Relaxed structures: amorphous SiO2/HfO2 with an oxide layer of 50% Ca and 50% Ge

Each slab has the added oxide between SiO2 below and HfO2 above. Learned potentials melted, quenched and relaxed it. DFT then relaxed only its middle, for up to 12 steps.

A slab (Ca4Ge4Hf24O108Si24), relaxed in r2SCAN:
164
Lattice="10.5 0 0 0 10.5 0 0 0 29" pbc="T T F"
O 6.88 1.986 5.346
O 9.453 3.037 5.335
O 0.9 5.006 5.439
O 8.8 5.603 5.56
O 7.811 8.13 5.581
O 8.746 0.333 5.719
O 3.539 5.602 5.737
O 6.226 5.941 5.839
Si 8.409 1.913 5.922
O 1.839 7.519 5.95
O 4.389 0.881 5.998
O 4.967 3.49 6.045
Si 9.922 4.499 5.955
Si 2.026 5.938 6.203
Si 7.684 6.596 6.182
Si 5.539 1.998 6.269
O 10.185 8.838 6.268
Si 8.664 9.329 6.329
O 2.057 10.131 6.25
Si 4.941 5.082 6.355
Si 1.22 8.806 6.692
Si 3.386 0.126 7.04
O 8.416 2.32 7.493
O 10.035 4.465 7.584
O 3.985 9.291 7.725
O 5.978 1.661 7.814
O 1.813 5.718 7.804
O 7.998 6.759 7.797
O 8.048 9.364 7.849
O 4.933 5.23 7.959
O 3.024 1.074 8.283
O 1.264 8.725 8.314
O 1.68 3.224 8.382
Si 0.859 4.606 8.498
O 5.887 7.891 8.508
Si 7.259 2.281 8.608
Si 7.469 8.053 8.649
Si 4.512 8.521 9.027
Si 2.872 2.415 9.119
O 6.84 3.731 9.221
O 4.224 3.245 9.333
Si 5.306 4.453 9.329
O 10.391 0.323 9.62
O 7.729 1.19 9.681
O 3.447 7.498 9.71
Si 0.662 9.387 9.686
O 0.466 5.023 9.992
O 7.702 8.085 10.235
O 4.995 9.451 10.322
O 10.157 8.301 10.369
Si 9.137 1.021 10.524
O 2.513 1.942 10.61
O 5.393 5.269 10.674
O 1.897 9.322 10.746
O 9.38 2.45 11.14
Si 2.641 7.911 11.079
Si 8.845 8.669 11.234
Ca 8.008 4.185 11.401
Si 0.884 5.289 11.54
O 8.767 10.254 11.526
O 1.715 6.702 11.619
Si 4.998 9.236 11.933
Si 2.317 2.591 12.043
O 2.045 4.196 11.987
O 3.702 8.287 12.261
O 6.256 3.023 12.441
O 10.082 5.122 12.443
O 5.015 0.196 12.61
O 1.083 1.73 12.608
O 8.706 7.878 12.643
O 6.189 8.411 12.665
Ca 4.948 4.923 12.752
O 3.639 2.574 13.033
Ge 5.275 1.813 13.123
O 7.018 5.853 13.169
Si 7.288 7.412 13.291
Si 0.833 1.199 14.087
O 9.893 0.566 14.432
O 2.053 0.288 14.543
Ca 9.826 4.462 14.526
O 5.799 1.703 14.848
O 0.861 2.598 14.995
O 7.326 7.808 14.971
O 1.583 5.275 15.339
O 9.958 6.73 15.427
O 4.196 4.054 15.584
O 1.953 8.268 15.753
O 4.559 9.543 15.827
O 8.808 2.858 15.983
Ge 1.134 6.809 16.049
Ge 4.945 2.556 16.09
Hf 2.25 3.504 16.059
Ge 8.356 6.854 16.143
Hf 2.694 10.058 16.232
Hf 9.368 0.962 16.291
O 7.848 5.208 16.26
O 3.437 1.732 16.521
Hf 6.193 8.917 16.592
O 7.752 10.426 16.819
O 0.528 0.182 17.137
O 5.591 7.253 17.412
O 8.229 7.788 17.549
O 5.928 2.985 17.563
Hf 7.965 3.676 17.564
O 1.377 3.447 17.76
O 1.249 6.62 17.781
O 8.899 1.845 18.345
O 2.7 10.024 18.349
O 5.753 10.056 18.308
O 9.248 4.552 18.769
Hf 7.673 0.22 18.917
Hf 0.717 10.208 19.119
O 3.981 5.206 19.215
O 9.3 9.649 19.23
Hf 5.577 6.779 19.315
Hf 0.262 3.385 19.351
Hf 2.382 6.641 19.372
Hf 5.013 3.357 19.495
O 3.978 1.693 19.597
Ca 9.156 7.328 19.577
O 3.944 7.994 19.585
Hf 4.26 10.224 19.569
O 6.516 4.904 19.777
O 1.029 1.504 19.899
O 1.246 8.346 19.922
O 6.648 1.604 19.953
O 1.327 4.986 19.991
O 6.838 8.255 19.956
O 0.019 3.213 21.546
O 0.018 6.716 21.546
O 5.27 3.218 21.555
O 5.27 6.718 21.553
O 0.02 10.218 21.55
O 5.271 10.22 21.554
O 2.55 3.219 21.742
O 7.799 3.22 21.748
O 2.55 6.717 21.746
O 2.551 10.217 21.745
O 7.801 10.222 21.748
O 7.8 6.721 21.753
Hf 1.436 1.467 22.027
Hf 6.685 1.471 22.037
Hf 1.437 4.966 22.028
Hf 6.688 4.97 22.038
Hf 1.437 8.467 22.03
Hf 6.688 8.472 22.036
Hf 4.021 3.217 23.137
Hf 9.275 3.217 23.135
Hf 4.024 6.717 23.138
Hf 9.277 6.718 23.138
Hf 4.023 10.217 23.137
Hf 9.275 10.22 23.137
O 0.073 1.468 23.506
O 5.321 1.468 23.514
O 0.073 4.966 23.503
O 5.322 4.969 23.513
O 0.073 8.463 23.506
O 5.321 8.467 23.51
O 2.878 1.47 23.553
O 8.13 1.471 23.562
O 2.878 4.967 23.559
O 8.132 4.969 23.564
O 2.879 8.468 23.56
O 8.131 8.474 23.564

A slab (Ca4Ge4Hf24O108Si24), relaxed in r2SCAN:
164
Lattice="10.5 0 0 0 10.5 0 0 0 29" pbc="T T F"
O 8.882 0.385 5.121
O 0.942 1.291 5.215
O 3.593 0.827 5.348
O 0.524 9.231 5.344
O 6.196 0.616 5.434
O 0.556 6.672 5.575
Si 10.387 0.167 5.701
O 7.774 2.646 5.914
O 2.601 3.229 5.856
Si 7.65 1.052 5.967
Si 2.325 1.642 5.957
O 9.667 4.363 6.072
O 2.803 8.039 6.08
Si 1.197 8.036 6.196
Si 4.857 0.524 6.332
O 7.023 5.058 6.337
O 5.389 7.23 6.263
Si 0.125 5.529 6.642
Si 8.195 3.984 6.693
O 4.294 5.002 6.668
Si 5.708 5.776 6.925
Si 4.173 8.086 6.941
O 4.696 9.592 7.033
Si 2.924 4.26 7.072
O 10.269 0.291 7.311
O 1.544 5.079 7.302
O 7.701 0.554 7.519
O 2.305 1.253 7.56
O 4.858 1.587 7.59
O 9.619 6.216 7.736
O 0.794 8.129 7.794
O 8.791 8.791 8.216
Si 8.999 10.402 8.221
O 8.339 3.732 8.29
O 3.883 7.493 8.434
Si 3.509 1.893 8.467
O 3.242 3.494 8.477
O 5.988 5.991 8.512
Si 9.894 7.629 8.472
Si 5.072 7.005 9.438
O 6.003 3.434 9.502
O 9.338 0.361 9.716
Si 7.533 3.634 9.701
O 5.987 8.232 9.92
O 3.655 1.44 10.005
O 10.08 7.495 10.049
Ca 4.248 3.904 10.516
O 8.122 2.409 10.636
O 7.906 4.984 10.608
O 4.314 6.271 10.702
Si 9.52 1.549 10.806
O 0.333 2.398 10.82
O 5.768 0.09 11.14
O 1.852 7.121 11.328
Si 6.222 9.02 11.323
Si 4.424 0.994 11.41
Si 0.249 7.097 11.448
O 10.306 5.514 11.684
O 7.761 8.98 11.772
Si 3.117 6.308 11.924
Si 8.731 5.178 11.969
O 4.954 2.362 12.072
O 2.837 4.724 12.092
O 9.233 0.904 12.322
O 3.447 0.176 12.376
O 5.277 8.335 12.4
Ca 0.885 3.567 12.594
O 10.141 7.948 12.658
Ca 7.066 1.743 12.839
O 8.652 3.912 12.987
O 8.133 6.342 12.974
Ge 8.453 8.267 13.247
O 1.041 10.429 13.221
O 3.522 6.878 13.354
Si 10.043 0.323 13.642
Si 2.461 0.644 13.612
O 2.387 2.25 13.626
Ca 4.138 3.681 13.83
Ge 5.215 7.345 13.854
O 5.724 5.66 14.006
O 9.093 9.656 14.241
O 7.017 8.202 14.377
O 6.322 3.206 14.473
Hf 7.51 4.832 14.52
O 10.153 1.558 14.693
O 0.687 4.561 14.819
O 6.36 0.662 14.918
O 2.957 0.122 15.061
O 4.782 8.173 15.343
O 3.175 4.618 15.715
O 8.463 3.354 15.936
Si 1.682 5.3 15.894
Hf 10.464 2.959 16.019
Hf 6.411 9.471 15.986
O 7.857 5.95 16.077
Hf 6.685 2.241 16.25
O 1.933 6.865 16.25
O 4.622 2.294 16.752
Hf 3.24 0.726 16.948
O 1.632 2.067 16.949
Hf 3.454 8.009 17.037
O 7.515 0.593 17.128
O 6.234 4.241 17.18
O 4.696 9.752 17.166
Hf 4.246 4.238 17.343
O 1.014 4.675 17.256
Ge 6.631 6.195 17.311
O 4.836 6.325 17.288
O 7.175 7.989 17.342
O 2.08 9.537 17.664
O 9.838 2.561 18.009
O 9.786 9.577 18.118
O 9.668 6.11 18.386
Hf 8.682 0.761 18.787
Hf 8.753 7.951 18.757
O 3.027 1.183 18.944
O 3.009 4.234 18.91
Hf 8.868 4.26 18.878
O 2.967 7.337 18.865
Hf 1.349 2.504 18.984
O 7.228 5.91 18.993
Hf 1.183 6.002 19.017
O 7.504 2.592 19.136
Ge 0.998 9.564 19.113
O 7.51 9.598 19.323
O 0.391 0.743 19.504
O 0.409 7.901 19.487
O 0.292 4.228 19.684
O 4.823 2.564 20.305
O 4.736 9.52 20.302
O 4.78 6.023 20.351
O 8.256 7.653 20.733
O 2.203 9.538 20.688
Hf 3.823 0.806 20.807
O 8.246 0.873 20.802
O 8.227 4.38 20.769
Hf 3.787 7.764 20.794
O 2.318 2.584 20.885
Hf 3.844 4.278 20.907
O 2.25 5.979 20.852
Hf 6.719 2.542 21.134
Hf 6.718 6.045 21.134
Hf 6.718 9.543 21.137
O 5.828 0.792 21.759
O 10.304 2.533 21.791
O 5.83 4.293 21.752
O 10.303 6.038 21.793
O 5.828 7.792 21.761
O 10.302 9.536 21.802
Hf 9.24 0.79 22.507
Hf 9.242 4.291 22.494
Hf 9.24 7.791 22.503
O 2.881 0.788 22.68
Hf 1.554 2.538 22.727
O 2.883 4.292 22.679
Hf 1.555 6.039 22.729
O 2.885 7.791 22.691
Hf 1.555 9.536 22.733
O 8.024 6.035 22.849
O 8.026 2.54 22.854
O 8.024 9.537 22.86
O 0.515 0.791 23.576
O 0.515 4.286 23.567
O 0.514 7.785 23.574

A slab (Ca4Ge4Hf24O108Si24), relaxed in r2SCAN:
164
Lattice="10.5 0 0 0 10.5 0 0 0 29" pbc="T T F"
O 8.595 2.858 5.323
O 0.786 3.398 5.499
O 10.207 0.818 5.587
O 5.875 2.416 5.644
O 2.65 5.409 5.661
O 3.262 2.797 5.798
Si 10.053 2.413 5.925
O 3.583 8.041 5.871
O 1.741 9.798 5.863
O 4.184 0.282 6.083
Si 7.246 3.088 6.224
Si 2.167 3.931 6.202
Si 4.482 1.883 6.328
O 9.866 8.601 6.281
O 5.073 6.066 6.435
Si 0.245 10.005 6.397
O 7.181 4.684 6.506
Si 3.532 6.531 6.475
O 7.477 7.368 6.473
Si 3.209 9.513 6.459
Si 6.567 6.095 7.01
Si 8.673 8.107 7.305
O 10.048 2.59 7.535
O 7.49 2.323 7.633
O 2.063 4.099 7.837
O 4.572 2.184 7.917
O 2.935 6.519 7.996
O 0.291 10.341 7.987
O 3.147 9.309 8.061
O 8.343 9.506 8.1
Si 8.811 2.454 8.555
O 6.499 6.269 8.631
O 8.938 7.068 8.574
Si 2.335 5.307 8.907
Si 9.527 10.202 8.997
O 9.01 1.152 9.489
Si 4.326 1.934 9.527
O 8.747 3.744 9.481
Si 7.669 6.82 9.626
O 0.928 5.477 9.672
Si 3.259 9.461 9.653
O 3.626 0.518 9.808
O 3.539 5.281 9.971
O 5.861 1.964 10.111
O 1.867 8.905 10.209
O 9.882 9.305 10.288
O 7.353 8.216 10.399
O 3.466 2.895 10.51
O 4.34 8.65 10.595
O 7.817 5.707 10.813
Si 8.534 4.26 10.973
Si 0.612 8.67 11.174
Si 3.494 4.358 11.31
Si 0.72 5.495 11.289
Si 6.598 1.793 11.506
O 7.28 0.309 11.603
O 0.415 7.076 11.589
O 9.934 4.564 11.71
Si 7.448 9.108 11.747
O 7.616 3.11 11.783
O 2.014 4.782 11.964
Si 4.498 8.805 12.21
O 4.687 4.543 12.304
O 6.081 8.751 12.596
O 0.801 9.42 12.565
O 3.997 10.294 12.6
O 5.613 1.885 12.835
O 8.638 8.963 12.767
O 3.709 7.693 13.101
Si 4.334 1.034 13.578
O 2.932 1.841 13.74
Ca 6.223 4.25 13.736
Ca 7.298 0.174 14.138
Hf 10.303 8.747 14.163
O 9.358 7.02 14.544
O 0.183 2.437 14.73
Ge 1.603 1.458 14.829
Ge 3.143 7.65 14.768
O 5.096 0.614 14.916
O 1.438 7.548 15.036
O 9.139 9.978 15.135
O 1.198 10.258 15.164
O 8.429 4.457 15.253
O 5.079 3.761 15.528
O 3.743 6.189 15.598
O 3.651 9.106 15.584
Ge 8.63 6.144 15.806
O 7.881 1.619 15.915
O 6.664 9.501 15.993
Hf 9.349 2.933 16.163
O 6.989 6.56 16.197
Si 4.262 4.836 16.355
Ge 5.007 9.858 16.422
O 2.214 1.657 16.471
Hf 8.3 10.115 16.939
O 2.983 4.284 17.248
Ca 1.399 6.439 17.241
O 0.234 4.15 17.345
O 9.534 6.332 17.334
Hf 1.293 10.204 17.275
Ca 6.318 2.57 17.367
O 10.102 9.053 17.439
O 4.774 0.739 17.511
O 10.277 1.332 17.524
O 5.244 5.184 17.659
O 4.994 8.353 17.703
Hf 1.552 2.804 18.043
O 8.356 3.376 18.109
Hf 6.492 6.956 18.087
O 2.232 8.677 18.076
O 7.703 8.602 18.3
O 7.653 0.789 18.49
O 2.102 0.837 18.792
Hf 9.393 4.872 19.015
O 2.773 6.325 19.081
Hf 9.401 8.101 19.193
Hf 4.005 1.263 19.334
Hf 9.262 1.391 19.331
Hf 3.963 4.776 19.283
O 7.936 6.245 19.321
Hf 3.742 8.151 19.282
O 2.76 3.153 19.546
O 5.261 2.924 19.598
O 10.474 3.064 19.727
O 0.069 6.509 19.699
O 5.202 6.611 19.763
O 10.102 10.042 19.771
O 4.714 9.963 19.855
O 3.97 1.265 21.404
O 9.221 1.271 21.398
O 3.966 4.769 21.402
O 9.215 4.771 21.399
O 3.969 8.269 21.405
O 9.218 8.263 21.402
O 1.246 1.264 21.6
O 6.498 1.265 21.591
O 1.244 4.766 21.604
O 6.494 4.766 21.592
O 1.246 8.259 21.603
O 6.495 8.266 21.593
Hf 0.131 3.015 21.886
Hf 5.38 3.015 21.883
Hf 0.13 6.512 21.892
Hf 5.38 6.515 21.882
Hf 0.133 10.013 21.885
Hf 5.379 10.016 21.886
Hf 2.717 1.263 22.989
Hf 7.967 1.265 22.981
Hf 2.718 4.763 22.99
Hf 7.964 4.765 22.983
Hf 2.717 8.262 22.992
Hf 7.965 8.264 22.984
O 1.569 3.014 23.416
O 4.01 3.014 23.355
O 6.817 3.015 23.409
O 9.258 3.017 23.354
O 1.571 6.513 23.422
O 4.013 6.515 23.358
O 6.818 6.516 23.407
O 9.259 6.514 23.363
O 1.568 10.011 23.415
O 4.011 10.018 23.361
O 6.818 10.016 23.41
O 9.259 10.018 23.352

A slab (Ca4Ge4Hf24O108Si24), relaxed in r2SCAN:
164
Lattice="10.5 0 0 0 10.5 0 0 0 29" pbc="T T F"
O 2.804 2.815 5.432
O 8.186 3.61 5.413
O 4.209 0.537 5.643
O 5.684 2.677 5.579
O 9.304 6.249 5.67
O 7.726 0.898 5.797
O 0.268 4.088 5.753
O 0.856 7.983 5.854
Si 4.201 2.12 6.005
Si 7.235 2.443 6.088
Si 9.264 4.665 6.086
O 8.827 8.846 6.096
O 6.186 9.282 6.075
O 3.549 8.567 6.163
Si 1.425 3.113 6.324
Si 9.853 7.605 6.406
Si 4.667 9.713 6.464
Si 7.643 9.903 6.489
O 0.707 1.694 6.717
Si 2.077 8.446 6.838
O 1.689 9.894 7.443
O 4.124 2.274 7.611
O 8.797 4.752 7.641
O 7.365 2.613 7.71
O 1.978 3.761 7.709
Si 0.971 0.713 8
O 10.065 7.369 8.032
O 2.145 7.383 8.071
O 4.688 10.034 8.052
O 7.71 10.076 8.099
Si 2.926 2.761 8.578
Si 7.881 3.848 8.628
O 10.11 0.345 8.763
O 1.993 1.491 9.008
Si 0.854 7.152 9.035
O 6.588 4.749 9.197
Si 8.686 10.377 9.344
Si 5.134 9.379 9.511
O 3.525 3.525 9.838
O 6.438 8.414 9.806
O 0.239 5.946 9.969
O 3.924 8.419 10.018
O 1.127 8.355 10.133
O 7.886 0.951 10.22
O 8.392 3.603 10.17
O 8.888 9.077 10.282
O 5.301 0.186 10.442
O 2.852 5.955 10.547
O 5.946 2.705 10.603
Si 6.83 4.056 10.677
Si 6.454 1.223 10.927
Si 7.631 8.22 10.916
Si 2.919 4.389 11.049
O 8.315 6.708 11.015
Si 3.72 7.234 11.09
O 1.489 3.672 11.334
Si 9.815 6.135 11.304
O 5.065 6.688 11.73
Si 1.155 8.421 11.743
O 6.662 4.726 12.12
O 0.035 7.312 12.227
O 2.683 7.907 12.245
O 9.873 4.845 12.275
O 3.834 4.299 12.379
O 7.316 8.795 12.399
O 6.628 1.154 12.499
O 0.821 9.759 12.514
Si 0.447 3.664 12.6
O 10.164 2.183 12.658
Ge 5.177 5.299 12.959
Ca 1.939 1.032 13.251
O 4.463 9.72 13.595
Ca 9.311 8.708 13.656
O 1.36 3.599 13.897
Hf 6.353 10.264 13.853
O 8.527 0.196 14.189
Ge 9.36 1.676 14.165
O 4.632 6.591 14.193
Hf 3.324 8.331 14.451
O 5.621 4.346 14.557
O 8.381 3.034 14.717
O 1.578 7.466 14.846
O 0.372 1.37 15.148
O 5.942 1.373 15.073
Ge 6.598 2.966 15.136
O 2.203 10.044 15.1
O 6.912 8.775 15.254
O 7.699 5.804 15.418
O 10.397 5.298 15.786
Hf 5.945 6.5 15.811
O 9.357 8.319 15.94
Ca 1.237 3.485 16.06
Si 1.36 0.438 16.158
Hf 0.416 7.048 16.331
O 4.26 8.048 16.269
Si 7.9 8.739 16.573
O 2.392 1.552 16.765
O 6.95 3.364 16.825
Hf 8.664 4.78 16.817
O 0.494 10.256 17.324
O 7.053 7.543 17.354
O 9.92 3.298 17.473
O 5.488 5.577 17.464
O 7.978 9.958 17.622
O 9.404 6.508 17.89
Ge 4.22 8.702 17.901
O 1.594 6.545 17.987
O 5.268 10.135 18.004
O 4.257 3.171 18.098
O 2.802 9.605 18.29
Hf 3.765 1.242 18.388
Hf 6.172 3.336 18.77
O 7.852 4.692 18.833
Ca 3.543 5.335 18.843
O 4.567 7.431 19.014
O 7.727 1.932 19.148
Hf 6.502 6.631 19.12
Hf 6.913 10.42 19.246
Hf 1.066 10.317 19.259
Hf 9.402 3.014 19.367
Hf 0.143 6.594 19.35
O 2.398 1.254 19.662
O 5.421 1.447 19.716
O 10.36 1.343 19.818
O 6.783 8.501 19.845
O 0.127 4.708 19.891
O 5.5 4.947 19.894
O 0.291 8.524 19.859
O 3.92 3.157 21.497
O 9.171 3.165 21.5
O 3.925 6.663 21.496
O 9.174 6.661 21.502
O 3.924 10.168 21.5
O 9.175 10.161 21.501
O 1.199 3.162 21.696
O 6.449 3.16 21.694
O 1.201 6.66 21.69
O 6.451 6.663 21.697
O 1.201 10.161 21.698
O 6.453 10.162 21.691
Hf 0.087 1.411 21.984
Hf 5.334 1.41 21.984
Hf 0.085 4.912 21.985
Hf 5.338 4.911 21.98
Hf 0.087 8.41 21.985
Hf 5.339 8.413 21.982
Hf 2.672 3.16 23.084
Hf 7.92 3.16 23.084
Hf 2.673 6.66 23.079
Hf 7.924 6.661 23.087
Hf 2.673 10.161 23.086
Hf 7.922 10.161 23.084
O 3.967 4.91 23.45
O 1.524 1.412 23.512
O 3.966 1.413 23.46
O 6.773 1.411 23.51
O 9.214 1.414 23.455
O 1.526 4.914 23.509
O 6.775 4.911 23.509
O 9.216 4.913 23.459
O 1.526 8.408 23.51
O 3.967 8.413 23.452
O 6.776 8.415 23.512
O 9.217 8.411 23.457

A slab (Ca4Ge4Hf24O108Si24), relaxed in r2SCAN:
164
Lattice="10.5 0 0 0 10.5 0 0 0 29" pbc="T T F"
O 7.322 1.73 5.321
O 6.641 9.567 5.4
O 9.236 10.458 5.429
O 0.609 8.67 5.545
O 7.77 4.581 5.638
O 7.495 7.1 5.586
O 1.306 0.767 5.789
Si 7.697 0.242 5.873
O 10.034 6.24 5.852
O 2.22 6.694 6.046
O 4.83 7.526 5.988
Si 6.352 8.117 6.132
Si 0.179 10.134 6.084
Si 7.357 3.101 6.227
Si 8.454 5.959 6.229
O 3.028 2.708 6.259
O 4.219 4.967 6.348
Si 0.727 7.261 6.346
Si 3.73 6.478 6.613
O 5.844 3.1 6.844
Si 1.938 1.7 6.961
Si 4.263 3.494 7.015
O 8.655 2.882 7.156
O 7.672 0.173 7.507
O 6.643 8.289 7.715
O 0.143 10.117 7.714
O 0.671 2.4 7.762
O 8.443 6.073 7.862
O 0.541 7.594 7.947
O 2.887 0.908 8.048
O 3.634 6.554 8.21
Si 9.725 2.888 8.343
Si 7.491 9.409 8.516
O 3.903 3.24 8.608
Si 0.024 8.908 8.795
O 10.012 4.357 8.978
O 8.905 8.894 9.077
Si 3.431 1.834 9.31
Si 8.943 5.511 9.389
O 9.12 2.069 9.633
Si 3.42 6.327 9.743
O 6.536 9.784 9.774
O 4.709 1.196 10.092
O 0.851 9.331 10.069
O 2.202 2.197 10.282
O 8.097 4.426 10.385
O 2.079 5.969 10.376
O 9.459 6.622 10.387
O 4.752 6.662 10.515
Si 5.536 10.494 10.817
Si 8.888 3.08 10.923
O 4.404 9.497 11.395
Si 1.319 2.26 11.642
O 10.441 3.164 11.566
Si 0.701 9.611 11.677
O 0.927 0.699 11.946
Ca 0.603 6.613 11.861
O 6.533 0.308 12.075
O 7.918 2.499 12.076
Si 4.974 6.337 12.147
O 1.972 8.652 12.129
O 4.151 4.914 12.245
O 9.983 8.8 12.284
O 6.489 6.457 12.497
Ca 7.9 8.13 12.594
Si 3.497 8.909 12.61
O 2.33 2.941 12.733
O 4.078 7.456 12.957
Si 7.393 1.319 13.052
Si 3.106 4.264 13.307
O 8.722 0.553 13.618
O 1.862 5.361 13.588
O 3.344 9.983 13.782
O 6.464 1.737 14.283
O 3.969 4.087 14.644
O 0.695 0.334 14.655
O 7.751 7.567 14.89
Si 9.615 0.528 14.996
Ge 2.358 0.043 15.13
O 5.658 9.553 15.228
Ge 1.313 5.433 15.281
O 10.211 6.096 15.26
O 3.35 1.415 15.531
O 5.156 6.657 15.525
O 9.533 2.087 15.638
O 1.398 3.715 15.738
Ge 6.184 8.01 15.711
Hf 5.349 0.968 15.828
Hf 5.465 4.716 15.848
O 8.969 9.962 15.977
O 7.422 5.024 16.316
O 2.399 6.233 16.316
Hf 8.647 6.612 16.386
O 2.355 9.454 16.455
O 5.59 2.824 16.569
Ge 0.197 2.898 16.688
Ca 7.789 2.727 17.262
O 7.007 7.981 17.312
O 6.696 0.604 17.384
Ca 3.276 2.792 17.6
O 9.797 4.142 17.58
O 4.662 4.823 17.714
O 9.526 7.934 17.788
O 4.212 0.675 17.869
O 1.122 1.982 17.867
Hf 8.226 9.77 17.892
O 4.421 7.918 17.972
O 9.143 1.032 18.123
Hf 3.168 6.209 18.151
Hf 3.097 9.472 18.308
O 1.985 4.654 18.767
O 1.966 7.627 18.835
Hf 5.634 0.951 19.334
O 6.792 2.752 19.264
O 1.404 9.983 19.261
Hf 0.079 0.981 19.414
Hf 0.172 4.51 19.439
O 6.835 6.079 19.383
Hf 5.84 7.806 19.422
Hf 0.173 8.111 19.433
O 6.819 9.623 19.448
Hf 5.713 4.411 19.523
O 4.325 2.705 19.856
O 9.878 6.251 19.9
O 9.46 9.715 19.875
O 9.851 2.79 20.01
O 4.302 6.183 19.953
O 4.315 9.731 19.968
O 0.288 0.975 21.579
O 5.537 0.975 21.568
O 0.286 4.473 21.575
O 5.535 4.478 21.569
O 0.288 7.979 21.574
O 5.536 7.974 21.567
O 3.009 0.978 21.761
O 8.262 0.976 21.769
O 3.005 4.476 21.76
O 8.26 4.477 21.768
O 3.01 7.976 21.768
O 8.258 7.979 21.763
Hf 4.125 2.728 22.048
Hf 4.123 6.225 22.05
Hf 4.126 9.728 22.048
Hf 9.377 2.727 22.06
Hf 9.373 6.229 22.054
Hf 9.378 9.726 22.059
Hf 1.544 0.975 23.16
Hf 6.789 0.974 23.154
Hf 1.539 4.474 23.158
Hf 6.786 4.476 23.155
Hf 1.539 7.976 23.159
Hf 6.786 7.975 23.153
O 0.245 2.727 23.536
O 5.493 2.729 23.522
O 0.241 6.23 23.526
O 5.489 6.227 23.525
O 0.247 9.725 23.534
O 5.494 9.727 23.523
O 2.689 2.726 23.577
O 7.934 2.726 23.581
O 2.684 6.222 23.579
O 7.932 6.228 23.578
O 2.69 9.729 23.578
O 7.935 9.724 23.581

A slab (Ca4Ge4Hf24O108Si24), relaxed in r2SCAN:
164
Lattice="10.5 0 0 0 10.5 0 0 0 29" pbc="T T F"
O 2.17 0.05 5.415
O 4.675 0.869 5.44
O 9.89 1.242 5.374
O 7.197 1.579 5.617
O 4.207 8.718 5.776
O 5.341 3.475 5.895
Si 3.661 10.243 6.045
Si 0.76 0.581 6.067
Si 5.706 1.906 6.16
O 4.379 6.017 6.154
O 2.787 3.875 6.256
Si 8.631 1.666 6.367
Si 4.265 4.461 6.609
Si 4.683 7.5 6.766
O 0.191 9.733 6.774
O 0.354 4.46 6.925
O 1.183 1.843 6.992
O 8.65 3.185 6.956
O 6.298 7.531 7.028
Si 1.56 3.396 7.204
O 8.454 5.859 7.331
O 8.646 0.603 7.609
Si 9.352 4.511 7.56
O 3.704 10.429 7.67
O 5.608 1.663 7.777
Si 7.62 7.162 7.915
O 8.622 8.437 7.912
Si 9.533 9.768 7.916
O 3.813 7.754 8.122
O 4.452 4.374 8.233
Si 4.726 0.668 8.7
O 2.054 3.38 8.749
O 9.582 4.357 9.156
O 1.634 8.109 9.338
Si 3.277 4.309 9.382
Si 3.02 7.312 9.422
O 6.88 7.273 9.437
O 10.191 9.883 9.393
O 5.649 9.968 9.38
O 2.59 5.771 9.513
O 3.74 1.339 9.804
Ge 5.721 8.399 10.229
Si 0.823 9.129 10.264
O 8.224 2.558 10.358
Si 9.401 3.637 10.558
O 4.101 7.713 10.559
O 1.865 10.197 10.843
O 3.933 4.075 10.864
O 0.235 2.893 11.054
Si 3.04 0.757 11.162
O 5.823 2.405 11.27
O 6.387 5.062 11.442
O 0.173 8.202 11.417
Si 7.35 2.009 11.595
O 9.037 4.762 11.646
O 7.853 0.46 11.824
Si 5.279 3.874 11.794
O 8.251 7.135 11.908
O 5.999 8.671 11.946
O 4.235 0.088 11.973
O 2.337 1.863 12.102
Si 7.753 5.604 12.182
Si 0.809 2.308 12.457
Si 9.593 7.785 12.547
O 10.422 0.934 12.832
Si 4.953 9.496 12.904
Si 8.942 0.261 12.992
O 7.724 2.693 12.994
O 9.226 9.196 13.276
O 5.167 3.83 13.42
O 0.771 3.341 13.647
O 3.745 8.721 13.647
Ca 1.373 5.435 13.732
O 10.196 6.868 13.709
O 7.571 5.438 13.777
O 5.869 10.288 13.972
O 8.541 0.642 14.534
Hf 6.934 3.651 14.589
O 3.092 6.334 14.786
Ge 6.964 0.202 15.223
Ge 3.265 8.01 15.194
Ca 0.229 10.357 15.253
O 8.851 3.693 15.37
Ca 8.989 6.168 15.518
O 6.483 1.789 15.822
O 1.695 8.656 15.778
O 0.641 4.807 15.93
O 0.534 1.932 16.021
Si 10.303 3.386 15.972
O 6.24 4.844 16.077
Ca 4.009 4.862 16.117
O 4.545 8.387 16.308
O 7.333 9.464 16.353
O 7.62 6.777 17.37
O 4.596 3.14 17.587
O 2.375 6.689 17.649
Hf 6.061 8.452 17.628
O 10.287 10.218 17.593
O 9.984 3.464 17.674
O 10.288 6.915 17.652
O 2.311 10.42 17.7
O 2.052 3.387 17.819
Ge 6.608 5.295 17.84
O 5.173 6.418 17.817
Hf 6.049 1.819 17.919
Hf 1.267 8.535 17.883
O 5.276 10.417 17.855
O 7.156 3.565 18.02
Hf 1.136 1.549 18.073
Hf 1.029 5.162 18.082
O 7.853 1.417 18.919
O 7.789 8.748 19.022
Hf 8.906 7.002 19.152
Hf 3.734 10.325 19.216
Hf 9.048 10.303 19.213
Hf 3.577 3.369 19.309
Hf 8.755 3.415 19.266
Hf 3.738 6.713 19.279
O 7.733 5.333 19.393
O 2.589 8.553 19.381
O 2.558 1.554 19.544
O 10.303 1.591 19.645
O 2.441 5.116 19.586
O 5.077 8.481 19.561
O 5.072 1.663 19.727
O 10.223 5.082 19.667
O 10.345 8.589 19.667
O 4.97 4.969 19.763
O 3.899 3.322 21.35
O 9.15 3.316 21.346
O 9.144 6.826 21.346
O 9.141 10.327 21.344
O 3.892 6.831 21.354
O 3.89 10.329 21.351
O 1.178 3.324 21.538
O 6.427 3.324 21.538
O 1.171 6.826 21.545
O 6.419 6.827 21.547
O 1.169 10.327 21.545
O 6.418 10.325 21.546
Hf 0.056 1.576 21.83
Hf 5.306 1.576 21.833
Hf 0.061 5.071 21.829
Hf 5.31 5.073 21.834
Hf 0.055 8.577 21.831
Hf 5.304 8.577 21.839
Hf 2.643 3.324 22.932
Hf 7.895 3.321 22.929
Hf 2.641 6.826 22.936
Hf 7.894 6.824 22.931
Hf 2.639 10.327 22.935
Hf 7.891 10.325 22.931
O 3.934 1.576 23.307
O 9.184 1.571 23.304
O 3.938 5.075 23.303
O 9.189 5.07 23.297
O 3.933 8.581 23.311
O 9.185 8.576 23.301
O 1.492 1.579 23.36
O 6.744 1.577 23.359
O 1.498 5.073 23.358
O 6.75 5.072 23.359
O 1.492 8.576 23.358
O 6.745 8.575 23.361
